Relaxed surfaces of InGaN2 (I-42d)

Miller indices refer to the conventional cell with roughly a = 4.8 Å, c = 9.5 Å. A slab's termination, or an adsorbate's site, needn't be the most stable one. Unless it was free, the lattice is the bulk crystal's, which may come from another functional.

A (110) slab (8 Ga, 8 In and 16 N atoms), relaxed in r2SCAN:
32
Lattice="5.7714 0 0 -1.8287 5.4741 0 0 0 26.3905" pbc="T T F"
N -0.911 4.676 7.148
In 2.751 0.096 7.41
N 3.019 2.141 7.391
Ga 4.705 2.883 7.549
N 0.139 2.126 8.845
Ga 1.994 2.729 8.935
In 3.939 5.468 8.94
N 1.961 4.67 9.089
N 2.864 1.938 10.54
In -0.899 2.719 10.686
Ga 1.073 5.457 10.671
N -0.792 4.872 10.777
N 2.098 4.869 12.228
In 1.993 2.716 12.35
Ga -1.807 5.451 12.343
N -0.014 1.93 12.479
N -0.928 4.667 13.912
Ga -0.893 2.714 14.048
In 1.079 5.453 14.041
N 3.012 2.132 14.163
N 0.122 2.135 15.614
Ga 1.987 2.72 15.72
In -1.814 5.456 15.704
N 1.95 4.675 15.85
N 2.875 1.933 17.301
In 4.853 2.731 17.45
N -0.775 4.863 17.546
Ga 1.079 5.466 17.455
Ga 5.619 0.146 18.841
In 1.837 2.833 18.981
N 2.105 4.878 19
N 0.004 1.939 19.243

A (102) slab (14 Ga, 14 In and 28 N atoms), relaxed in r2SCAN:
56
Lattice="4.7702 0 0 0 13.3697 0 0 0 24.608" pbc="T T F"
N 3.669 1.817 7.166
N 3.429 11.682 7.248
N 3.807 5.015 7.285
N 3.568 8.194 7.377
In 4.59 9.978 7.409
In 4.608 13.366 7.401
Ga 4.583 3.369 7.565
Ga 4.576 6.665 7.574
In 2.411 1.631 8.922
In 2.389 4.999 8.901
N 1.223 6.786 8.861
Ga 2.397 8.334 8.913
N 1.384 9.999 8.906
Ga 2.417 11.659 8.918
N 1.089 3.311 9
N 1.238 13.209 9.05
N 3.604 11.761 10.507
N 3.782 1.607 10.631
N 3.421 8.302 10.623
In 0.029 9.967 10.621
Ga 0.031 13.307 10.634
Ga 0.024 3.28 10.669
N 3.595 4.825 10.743
In 0.012 6.623 10.666
N 1.223 3.37 12.206
In 2.424 1.577 12.303
Ga 2.418 4.916 12.304
N 1.401 6.592 12.304
Ga 2.418 8.269 12.304
In 2.424 11.608 12.305
N 1.055 13.277 12.304
N 1.223 9.815 12.402
In 0.012 6.561 13.942
N 3.595 8.36 13.865
Ga 0.024 9.905 13.939
In 0.029 3.218 13.987
N 3.421 4.882 13.985
N 3.782 11.578 13.977
Ga 0.031 13.248 13.974
N 3.604 1.424 14.101
N 1.089 9.874 15.608
N 1.238 13.345 15.558
Ga 2.417 1.526 15.69
N 1.384 3.186 15.702
Ga 2.397 4.851 15.695
N 1.223 6.399 15.747
In 2.389 8.186 15.707
In 2.411 11.554 15.686
Ga 4.576 6.52 17.034
Ga 4.583 9.816 17.043
In 4.59 3.207 17.199
N 3.568 4.991 17.231
In 4.608 13.189 17.207
N 3.807 8.17 17.323
N 3.429 1.503 17.36
N 3.669 11.368 17.442

A (001) slab (12 Ga, 12 In and 24 N atoms), relaxed in r2SCAN with the first 16 atoms held:
48
Lattice="4.7702 0 0 0 9.5405 0 0 0 27.2187" pbc="T T F"
In 2.385 0 11.853
Ga 0 2.385 11.853
In 2.385 4.77 11.853
Ga 0 7.155 11.853
N 1.02 1.193 13.024
N 3.751 3.578 13.024
N 1.02 5.963 13.024
N 3.751 8.348 13.024
Ga 0 0 14.195
In 2.385 2.385 14.195
Ga 0 4.77 14.195
In 2.385 7.155 14.195
N 3.578 1.02 15.366
N 1.193 3.751 15.366
N 3.578 5.79 15.366
N 1.193 8.521 15.366
In 0.36 2.725 6.816
In 4.736 7.121 7.049
Ga 2.782 5.115 7.383
Ga 1.921 9.128 7.41
N 1.337 1.206 8.265
N 3.469 3.551 8.274
N 1.37 5.962 8.38
N 3.383 8.343 8.37
Ga 2.408 2.377 9.444
In 4.713 0.06 9.488
In 0.041 4.729 9.528
Ga 2.378 7.156 9.574
N 3.56 1.387 10.686
N 1.222 3.374 10.679
N 3.593 6.118 10.688
N 1.163 8.204 10.679
Ga 2.385 0 16.509
Ga 2.385 4.77 16.509
In 0 2.385 16.576
In 0 7.156 16.577
N 1.413 1.132 17.718
N 3.358 3.64 17.719
N 1.413 5.902 17.718
N 3.358 8.41 17.719
Ga 2.386 2.385 18.848
Ga 2.386 7.156 18.848
In 4.768 0.005 18.952
In 4.768 4.775 18.952
N 4.28 1.963 19.807
N 0.506 2.819 19.79
N 4.279 6.733 19.807
N 0.505 7.589 19.791

A (111) slab (14 Ga, 14 In and 28 N atoms), relaxed in r2SCAN with the first 21 atoms held:
56
Lattice="6.7461 0 0 -3.3731 9.9552 0 0 0 25.1659" pbc="T T F"
N -0.122 0.489 10.574
In 1.687 1.632 10.855
Ga 5.06 1.632 10.855
N -1.809 7.752 11.137
N 1.809 7.669 11.367
In 0 8.812 11.649
Ga 3.373 8.812 11.649
N 0.122 4.978 11.93
N 3.251 4.895 12.161
In -1.687 6.038 12.442
Ga 1.687 6.038 12.442
N 4.937 2.203 12.724
N 1.809 2.12 12.954
In 0 3.263 13.236
Ga 3.373 3.263 13.236
N 3.495 9.384 13.517
N -0.122 9.301 13.747
Ga 1.687 0.489 14.029
In 5.06 0.489 14.029
N 1.564 6.609 14.31
N -1.564 6.526 14.541
N 0.122 1.824 7.166
N 3.244 1.723 7.499
In 5.076 2.573 7.76
Ga 1.645 2.534 7.884
N 1.563 9.018 8.165
In -3.331 9.913 8.277
N -1.535 8.89 8.373
Ga 3.366 0.033 8.457
N 3.49 6.2 8.883
N -0.137 6.065 9.098
In 1.646 7.157 9.113
Ga -1.67 7.177 9.187
N 1.57 3.4 9.597
N 5.179 3.278 9.823
Ga -0.017 4.437 10.016
In 3.394 4.457 10
N 3.49 0.608 10.426
Ga -0.016 7.677 14.794
In 3.41 7.676 14.789
N 3.494 3.806 15.176
N -0.139 3.759 15.409
In 1.69 4.894 15.618
Ga 5.036 4.901 15.661
N 1.537 1.05 15.93
Ga -0.03 2.042 16.126
N 5.143 0.998 16.277
In 3.311 2.122 16.475
N 0.095 8.284 16.725
Ga 1.733 9.155 16.924
N 3.359 8.236 17.031
N -1.828 5.445 17.53
In -1.596 9.517 17.619
N 1.792 5.429 17.724
Ga 3.352 6.417 17.678
In -0.024 6.403 17.793
